Relaxed structures from a DFT study of CH3NCCH adsorbed on Sc/Si-terminated ScSi(010) (axes c < a < b)

They can include metastable forms and reference structures, such as a clean host or a free molecule. Learned potentials proposed many of the starting structures, and made any amorphous part.

A slab (C3H4NSc32Si32), relaxed in rev-vdW-DF2 with the first 32 atoms held:
72
Lattice="10.8048 0 0 -0.896 10.7675 0 0 0 25" pbc="T T F"
Sc 0.619 0.673 6
Sc 6.022 0.673 6
Sc 3.096 3.365 6
Sc 8.499 3.365 6
Sc 0.171 6.057 6
Sc 5.574 6.057 6
Sc 2.648 8.749 6
Sc 8.051 8.749 6
Si 3.321 0.673 6.562
Si 8.723 0.673 6.562
Si 0.395 3.365 6.562
Si 5.798 3.365 6.562
Si 2.873 6.057 6.562
Si 8.275 6.057 6.562
Si -0.053 8.749 6.562
Si 5.35 8.749 6.562
Si 4.559 2.019 8.182
Si 9.961 2.019 8.182
Si 1.634 4.711 8.182
Si 7.036 4.711 8.182
Si 4.111 7.403 8.182
Si 9.514 7.403 8.182
Si 1.186 10.095 8.182
Si 6.588 10.095 8.182
Sc 1.858 2.019 8.744
Sc 7.26 2.019 8.744
Sc 4.335 4.711 8.744
Sc 9.738 4.711 8.744
Sc 1.41 7.403 8.744
Sc 6.812 7.403 8.744
Sc 3.887 10.095 8.744
Sc 9.289 10.095 8.744
Sc 4.566 2.013 10.938
Sc 1.659 4.688 10.926
Sc 9.49 7.424 10.931
Sc 6.58 10.102 10.936
Sc 9.971 2.002 10.95
Sc 7.022 4.723 10.958
Sc 4.129 7.395 10.95
Sc 1.173 10.108 10.958
Si 9.681 4.646 11.424
Si 1.47 7.465 11.424
Si 1.857 2.005 11.516
Si 7.267 2.029 11.511
Si 4.349 4.713 11.516
Si 6.8 7.404 11.518
Si 3.878 10.087 11.511
Si 9.288 10.107 11.518
Si 0.17 6.058 12.724
Si 3.152 3.314 13.101
Si 7.998 8.797 13.099
Si 0.619 0.675 13.211
Si 6.022 0.673 13.172
Si 8.523 3.386 13.188
Si 5.572 6.057 13.211
Si 2.629 8.723 13.188
Sc 3.328 0.65 13.601
Sc 8.715 0.695 13.596
Sc 5.822 3.359 13.601
Sc 5.327 8.755 13.596
Sc 0.484 3.507 13.679
Sc 2.738 5.957 13.68
Sc 8.427 6.162 13.719
Sc -0.145 8.588 13.719
C 0.171 6.058 14.648
N 1.137 5.169 15.133
C 10.039 6.919 15.225
H 9.971 6.983 16.325
C 1.253 5.058 16.588
H 2.042 4.332 16.834
H 0.306 4.721 17.049
H 1.509 6.029 17.053

A slab (C3H4NSc32Si32), relaxed in rev-vdW-DF2 with the first 32 atoms held:
72
Lattice="10.8048 0 0 -0.896 10.7675 0 0 0 25" pbc="T T F"
Sc 0.619 0.673 6
Sc 6.022 0.673 6
Sc 3.096 3.365 6
Sc 8.499 3.365 6
Sc 0.171 6.057 6
Sc 5.574 6.057 6
Sc 2.648 8.749 6
Sc 8.051 8.749 6
Si 3.321 0.673 6.562
Si 8.723 0.673 6.562
Si 0.395 3.365 6.562
Si 5.798 3.365 6.562
Si 2.873 6.057 6.562
Si 8.275 6.057 6.562
Si -0.053 8.749 6.562
Si 5.35 8.749 6.562
Si 4.559 2.019 8.182
Si 9.961 2.019 8.182
Si 1.634 4.711 8.182
Si 7.036 4.711 8.182
Si 4.111 7.403 8.182
Si 9.514 7.403 8.182
Si 1.186 10.095 8.182
Si 6.588 10.095 8.182
Sc 1.858 2.019 8.744
Sc 7.26 2.019 8.744
Sc 4.335 4.711 8.744
Sc 9.738 4.711 8.744
Sc 1.41 7.403 8.744
Sc 6.812 7.403 8.744
Sc 3.887 10.095 8.744
Sc 9.289 10.095 8.744
Sc 4.558 2.02 10.931
Sc 9.962 2.022 10.943
Sc 1.635 4.711 10.937
Sc 7.036 4.712 10.934
Sc 4.112 7.402 10.943
Sc 9.516 7.404 10.93
Sc 1.187 10.095 10.938
Sc 6.589 10.094 10.945
Si 1.854 2.017 11.496
Si 7.262 2.017 11.507
Si 4.339 4.715 11.495
Si 9.735 4.709 11.492
Si 1.416 7.406 11.497
Si 6.813 7.406 11.504
Si 3.894 10.093 11.502
Si 9.286 10.099 11.505
Si 6.005 0.691 13.115
Si 8.498 3.369 13.148
Si 8.067 8.732 13.115
Si 0.614 0.671 13.157
Si 3.095 3.367 13.156
Si 0.174 6.055 13.155
Si 5.576 6.061 13.158
Si 2.659 8.752 13.158
Sc 3.316 0.68 13.568
Sc 0.393 3.366 13.578
Sc 5.794 3.368 13.577
Sc 2.874 6.056 13.575
Sc 8.282 6.057 13.571
Sc -0.046 8.742 13.571
Sc 8.702 0.665 13.735
Sc 5.378 8.771 13.725
N 5.619 9.413 15.864
C 8.513 0.217 16.013
C 6.643 10.16 16.013
H 3.615 9.054 16.411
H 4.136 10.759 16.601
H 9.395 0.216 16.651
C 4.447 9.704 16.712
H 4.681 9.519 17.771
